Relaxed structures: Fm-3m KF(100) on Cmc21 BaZnF4(110)

6 cells of KF(100) on 2 of BaZnF4(110), with [011] along [1-10]; the film is strained by +3.0% and +0.1% in the plane and −0.3% along its normal. The learned potential PET-MAD placed the film on the substrate, for up to three pairs of terminations. DFT then relaxed up to 6 Å on each side of the interface, with the rest of the substrate held and the rest of the film rigid, and the same atoms of each slab alone.

The interface (20 Ba, 122 F, 42 K and 20 Zn atoms), relaxed in r2SCAN+rVV10:
204
Lattice="0 7.4665 0 -11.5294 0 0 0 0 51.2" pbc="T T F"
F -8.756 2.723 6.595
F -2.992 2.723 6.595
Zn -8.714 1.023 7.315
Zn -2.949 1.023 7.315
F -7.285 7.26 7.425
F -1.521 7.26 7.425
F -10.012 7.115 7.474
F -4.247 7.115 7.474
Ba -8.542 4.802 8.18
Ba -2.778 4.802 8.18
F -6.173 3.62 8.687
F -0.409 3.62 8.687
F -8.876 1.682 9.212
F -3.112 1.682 9.212
Ba -5.768 0.742 9.4
Ba -0.003 0.742 9.4
F -7.146 6.074 10.036
F -1.381 6.074 10.036
F -10.16 5.626 10.059
F -4.395 5.626 10.059
Zn -5.975 4.506 10.483
Zn -0.21 4.506 10.483
F -7.898 3.753 10.804
F -2.133 3.753 10.804
F -10.711 2.929 11.054
F -4.947 2.929 11.054
Zn -8.854 2.103 11.277
Zn -3.089 2.103 11.277
F -7.285 0.969 11.549
F -1.521 0.969 11.549
F -10.053 0.549 11.65
F -4.288 0.549 11.65
Ba -8.667 5.901 12.292
Ba -2.902 5.901 12.292
F -6.011 4.965 12.591
F -0.246 4.965 12.591
F -8.893 2.837 13.217
F -3.128 2.837 13.217
Ba -5.775 1.911 13.489
Ba -0.01 1.911 13.489
F -7.172 7.247 14.116
F -1.407 7.247 14.116
F -10.175 6.859 14.23
F -4.411 6.859 14.23
Zn -5.973 5.725 14.563
Zn -0.208 5.725 14.563
F -7.834 4.879 14.812
F -2.069 4.879 14.812
F -10.716 4.112 15.038
F -4.951 4.112 15.038
Zn -8.855 3.266 15.287
Zn -3.091 3.266 15.287
F -7.293 2.132 15.62
F -1.528 2.132 15.62
F -10.054 1.744 15.734
F -4.289 1.744 15.734
Ba -8.657 7.08 16.361
Ba -2.893 7.08 16.361
F -6.011 6.153 16.633
F -0.246 6.153 16.633
F -8.893 4.026 17.259
F -3.128 4.026 17.259
Ba -5.775 3.099 17.531
Ba -0.01 3.099 17.531
F -7.172 0.969 18.157
F -1.407 0.969 18.157
F -10.175 0.581 18.272
F -4.411 0.581 18.272
Zn -5.973 6.913 18.605
Zn -0.208 6.913 18.605
F -7.834 6.067 18.854
F -2.069 6.067 18.854
F -10.716 5.3 19.079
F -4.951 5.3 19.079
Zn -8.855 4.454 19.328
Zn -3.091 4.454 19.328
F -7.293 3.32 19.662
F -1.528 3.32 19.662
F -10.054 2.932 19.776
F -4.289 2.932 19.776
Ba -8.657 0.802 20.402
Ba -2.893 0.802 20.402
F -6.011 7.342 20.675
F -0.246 7.342 20.675
F -8.893 5.214 21.3
F -3.128 5.214 21.3
Ba -5.688 4.259 21.598
Ba -0.162 4.378 21.577
F -7.125 2.123 22.138
F -10.134 1.732 22.239
F -1.425 2.159 22.259
F -4.344 1.811 22.356
Zn -5.911 0.652 22.592
Zn -0.192 0.678 22.662
F -4.985 6.454 23.04
F -7.758 7.228 23.051
F -2.03 7.24 23.069
F -10.763 6.508 23.172
Zn -8.92 5.624 23.293
F -7.342 4.46 23.623
F -10.159 4.087 23.687
Zn -3.186 5.724 23.691
F -1.626 4.559 23.909
F -4.368 4.173 24.164
Ba -8.614 2.12 24.323
F -5.867 1.19 24.624
F -11.368 1.408 24.593
Ba -2.9 1.946 24.602
F -8.935 5.993 25.299
F -3.626 6.69 25.388
Ba -6.24 5.892 25.498
Ba -11.381 5.293 25.705
F -7.02 3.511 26.261
F -7.66 0.615 26.43
F -9.976 3.077 26.386
F -1.251 3.103 26.468
F -0.772 0.068 26.609
Zn -11.37 1.737 26.592
Zn -6.194 1.829 26.622
F -4.327 1.947 26.799
F -6.411 5.681 28.312
K -8.508 3.695 28.412
F -10.684 1.604 28.517
F -10.547 5.449 28.546
F -6.488 1.813 28.647
K -8.596 7.288 28.598
K -4.342 7.423 28.592
K -4.471 3.645 28.735
K -0.94 3.63 28.951
F -2.738 5.455 29.013
K -0.97 7.259 29.04
F -2.627 1.763 29.153
F -8.497 3.638 31.246
K -6.568 1.763 31.325
K -6.556 5.518 31.272
F -8.512 7.362 31.304
K -10.415 1.768 31.371
F -4.705 3.648 31.428
K -10.398 5.482 31.38
F -4.682 7.36 31.403
F -0.761 3.643 31.51
K -2.771 5.494 31.516
K -2.766 1.766 31.562
F -0.75 7.349 31.552
F -10.423 1.766 34.06
F -6.58 1.766 34.06
F -2.736 1.766 34.06
K -8.501 3.633 34.06
K -4.658 3.633 34.06
K -0.815 3.633 34.06
F -10.423 5.5 34.06
F -6.58 5.5 34.06
F -2.736 5.5 34.06
K -8.501 7.366 34.06
K -4.658 7.366 34.06
K -0.815 7.366 34.06
K -10.423 1.766 36.69
K -6.58 1.766 36.69
K -2.736 1.766 36.69
F -8.501 3.633 36.69
F -4.658 3.633 36.69
F -0.815 3.633 36.69
K -10.423 5.5 36.69
K -6.58 5.5 36.69
K -2.736 5.5 36.69
F -8.501 7.366 36.69
F -4.658 7.366 36.69
F -0.815 7.366 36.69
F -10.423 1.766 39.32
F -6.58 1.766 39.32
F -2.736 1.766 39.32
K -8.501 3.633 39.32
K -4.658 3.633 39.32
K -0.815 3.633 39.32
F -10.423 5.5 39.32
F -6.58 5.5 39.32
F -2.736 5.5 39.32
K -8.501 7.366 39.32
K -4.658 7.366 39.32
K -0.815 7.366 39.32
K -10.413 1.774 41.952
K -6.57 1.774 41.952
K -2.727 1.774 41.952
F -8.501 3.637 41.965
F -4.658 3.637 41.965
F -0.815 3.637 41.965
K -10.413 5.508 41.952
K -6.57 5.508 41.952
K -2.727 5.508 41.952
F -8.501 7.37 41.965
F -4.658 7.37 41.965
F -0.815 7.37 41.965
F -10.423 1.765 44.563
F -6.58 1.765 44.563
F -2.737 1.765 44.563
K -8.501 3.633 44.584
K -4.658 3.633 44.584
K -0.815 3.633 44.584
F -10.423 5.498 44.563
F -6.58 5.498 44.563
F -2.737 5.498 44.563
K -8.501 7.366 44.584
K -4.658 7.366 44.584
K -0.815 7.366 44.584

The strained slab of Fm-3m KF(100) alone (42 F and 42 K atoms), relaxed in r2SCAN+rVV10:
84
Lattice="0 7.4665 0 -11.5294 0 0 0 0 28.8" pbc="T T F"
F -10.428 1.768 6.524
F -6.585 1.768 6.524
F -2.742 1.768 6.524
K -8.506 3.634 6.506
K -4.663 3.634 6.506
K -0.82 3.634 6.506
F -10.428 5.501 6.524
F -6.585 5.501 6.524
F -2.742 5.501 6.524
K -8.506 7.368 6.506
K -4.663 7.368 6.506
K -0.82 7.368 6.506
K -10.428 1.768 9.141
K -6.585 1.768 9.141
K -2.742 1.768 9.141
F -8.507 3.635 9.132
F -4.664 3.635 9.132
F -0.821 3.635 9.132
K -10.428 5.501 9.141
K -6.585 5.501 9.141
K -2.742 5.501 9.141
F -8.507 7.368 9.132
F -4.664 7.368 9.132
F -0.821 7.368 9.132
F -10.428 1.767 11.77
F -6.584 1.767 11.77
F -2.741 1.767 11.77
K -8.506 3.634 11.77
K -4.663 3.634 11.77
K -0.82 3.634 11.77
F -10.428 5.501 11.77
F -6.584 5.501 11.77
F -2.741 5.501 11.77
K -8.506 7.367 11.77
K -4.663 7.367 11.77
K -0.82 7.367 11.77
K -10.428 1.767 14.4
K -6.584 1.767 14.4
K -2.741 1.767 14.4
F -8.506 3.634 14.4
F -4.663 3.634 14.4
F -0.82 3.634 14.4
K -10.428 5.501 14.4
K -6.584 5.501 14.4
K -2.741 5.501 14.4
F -8.506 7.367 14.4
F -4.663 7.367 14.4
F -0.82 7.367 14.4
F -10.428 1.767 17.03
F -6.584 1.767 17.03
F -2.741 1.767 17.03
K -8.506 3.634 17.03
K -4.663 3.634 17.03
K -0.82 3.634 17.03
F -10.428 5.501 17.03
F -6.584 5.501 17.03
F -2.741 5.501 17.03
K -8.506 7.367 17.03
K -4.663 7.367 17.03
K -0.82 7.367 17.03
K -10.418 1.775 19.662
K -6.575 1.775 19.662
K -2.732 1.775 19.662
F -8.506 3.638 19.674
F -4.663 3.638 19.674
F -0.82 3.638 19.674
K -10.418 5.509 19.662
K -6.575 5.509 19.662
K -2.732 5.509 19.662
F -8.506 7.371 19.674
F -4.663 7.371 19.674
F -0.82 7.371 19.674
F -10.428 1.766 22.273
F -6.585 1.766 22.273
F -2.741 1.766 22.273
K -8.506 3.634 22.294
K -4.663 3.634 22.294
K -0.82 3.634 22.294
F -10.428 5.499 22.273
F -6.585 5.499 22.273
F -2.741 5.499 22.273
K -8.506 7.367 22.294
K -4.663 7.367 22.294
K -0.82 7.367 22.294

The interface (20 Ba, 122 F, 42 K and 20 Zn atoms), relaxed in r2SCAN+rVV10:
204
Lattice="0 7.4665 0 -11.5294 0 0 0 0 50.4" pbc="T T F"
F -8.895 0.116 6.532
F -3.13 0.116 6.532
Ba -11.444 6.824 6.784
Ba -5.679 6.824 6.784
F -7.133 4.8 7.195
F -1.368 4.8 7.195
F -10.255 4.52 7.306
F -4.491 4.52 7.306
Zn -5.959 3.393 7.85
Zn -0.194 3.393 7.85
F -10.726 1.719 7.977
F -4.962 1.719 7.977
F -7.652 2.395 8.081
F -1.887 2.395 8.081
Zn -8.811 0.856 8.359
Zn -3.047 0.856 8.359
F -7.247 7.144 8.797
F -1.483 7.144 8.797
F -10.06 6.858 8.969
F -4.296 6.858 8.969
Ba -8.661 4.675 9.429
Ba -2.896 4.675 9.429
F -5.937 3.765 9.822
F -0.172 3.765 9.822
F -8.945 1.666 10.381
F -3.18 1.666 10.381
Ba -5.782 0.733 10.698
Ba -0.017 0.733 10.698
F -7.165 6.037 11.307
F -1.4 6.037 11.307
F -10.153 5.623 11.424
F -4.388 5.623 11.424
Zn -5.973 4.536 11.77
Zn -0.208 4.536 11.77
F -7.834 3.69 12.019
F -2.069 3.69 12.019
F -10.716 2.923 12.244
F -4.951 2.923 12.244
Zn -8.855 2.077 12.493
Zn -3.091 2.077 12.493
F -7.293 0.943 12.827
F -1.528 0.943 12.827
F -10.054 0.555 12.941
F -4.289 0.555 12.941
Ba -8.657 5.891 13.567
Ba -2.893 5.891 13.567
F -6.011 4.965 13.84
F -0.246 4.965 13.84
F -8.893 2.837 14.465
F -3.128 2.837 14.465
Ba -5.775 1.911 14.738
Ba -0.01 1.911 14.738
F -7.172 7.247 15.364
F -1.407 7.247 15.364
F -10.175 6.859 15.478
F -4.411 6.859 15.478
Zn -5.973 5.725 15.812
Zn -0.208 5.725 15.812
F -7.834 4.879 16.061
F -2.069 4.879 16.061
F -10.716 4.112 16.286
F -4.951 4.112 16.286
Zn -8.855 3.266 16.535
Zn -3.091 3.266 16.535
F -7.293 2.132 16.868
F -1.528 2.132 16.868
F -10.054 1.744 16.983
F -4.289 1.744 16.983
Ba -8.657 7.08 17.609
Ba -2.893 7.08 17.609
F -6.011 6.153 17.881
F -0.246 6.153 17.881
F -8.893 4.026 18.507
F -3.128 4.026 18.507
Ba -5.775 3.099 18.779
Ba -0.01 3.099 18.779
F -7.172 0.969 19.406
F -1.407 0.969 19.406
F -10.175 0.581 19.52
F -4.411 0.581 19.52
Zn -5.973 6.913 19.854
Zn -0.208 6.913 19.854
F -7.834 6.067 20.102
F -2.069 6.067 20.102
F -10.716 5.3 20.328
F -4.951 5.3 20.328
Zn -8.855 4.454 20.577
Zn -3.091 4.454 20.577
F -7.245 3.394 20.917
F -1.514 3.354 20.912
F -10.036 2.94 20.964
F -4.285 2.958 21.06
Ba -8.637 0.791 21.609
Ba -2.962 0.786 21.68
F -5.972 7.42 21.895
F -0.361 7.258 21.988
F -8.856 5.095 22.568
F -3 5.146 22.584
Ba -0.019 4.296 22.882
Ba -5.771 4.277 22.956
F -10.239 1.872 23.341
F -7.191 2.127 23.318
F -1.452 2.132 23.383
F -4.385 1.931 23.625
Zn -0.187 0.636 23.886
Zn -5.92 0.673 23.914
F -4.722 6.603 24.152
F -7.753 7.13 24.161
F -10.456 6.645 24.305
Zn -3.041 5.618 24.54
F -2.043 7.287 24.477
Zn -8.826 5.549 24.566
F -7.379 4.381 25.112
F -1.545 4.511 25.12
F -10.065 4.168 25.171
Ba -8.752 1.949 25.436
F -4.204 4.321 25.401
F -6.197 1.318 25.741
F -11.523 1.419 25.699
Ba -2.713 2.22 25.672
K -6.576 4.29 27.619
K -10.838 4.385 27.687
F -8.8 6.329 27.735
F -8.766 2.427 27.93
K -10.867 0.529 28.033
F -4.532 2.373 27.999
F -1.405 2.416 28.008
K -6.685 0.498 28.072
K -3.026 4.466 28.167
F -1.111 6.168 28.233
F -4.916 6.152 28.258
K -3.025 0.35 28.379
K -8.761 6.133 30.514
K -8.765 2.446 30.609
F -10.682 4.281 30.581
F -6.844 4.27 30.583
F -10.692 0.572 30.652
F -6.843 0.57 30.676
K -4.919 2.446 30.666
K -1.081 2.454 30.671
F -3.003 4.313 30.73
F -2.999 0.548 30.807
K -4.985 6.122 30.789
K -1.022 6.13 30.776
K -10.686 0.559 33.317
K -6.843 0.559 33.317
K -3 0.559 33.317
F -8.765 2.426 33.317
F -4.922 2.426 33.317
F -1.079 2.426 33.317
K -10.686 4.292 33.317
K -6.843 4.292 33.317
K -3 4.292 33.317
F -8.765 6.159 33.317
F -4.922 6.159 33.317
F -1.079 6.159 33.317
F -10.686 0.559 35.947
F -6.843 0.559 35.947
F -3 0.559 35.947
K -8.765 2.426 35.947
K -4.922 2.426 35.947
K -1.079 2.426 35.947
F -10.686 4.292 35.947
F -6.843 4.292 35.947
F -3 4.292 35.947
K -8.765 6.159 35.947
K -4.922 6.159 35.947
K -1.079 6.159 35.947
K -10.686 0.559 38.577
K -6.843 0.559 38.577
K -3 0.559 38.577
F -8.765 2.426 38.577
F -4.922 2.426 38.577
F -1.079 2.426 38.577
K -10.686 4.292 38.577
K -6.843 4.292 38.577
K -3 4.292 38.577
F -8.765 6.159 38.577
F -4.922 6.159 38.577
F -1.079 6.159 38.577
F -10.686 0.563 41.221
F -6.843 0.563 41.221
F -3 0.563 41.221
K -8.755 2.434 41.209
K -4.912 2.434 41.209
K -1.069 2.434 41.209
F -10.686 4.296 41.221
F -6.843 4.296 41.221
F -3 4.296 41.221
K -8.755 6.167 41.209
K -4.912 6.167 41.209
K -1.069 6.167 41.209
K -10.686 0.559 43.841
K -6.843 0.559 43.841
K -3 0.559 43.841
F -8.765 2.424 43.819
F -4.922 2.424 43.819
F -1.079 2.424 43.819
K -10.686 4.292 43.841
K -6.843 4.292 43.841
K -3 4.292 43.841
F -8.765 6.157 43.819
F -4.922 6.157 43.819
F -1.079 6.157 43.819
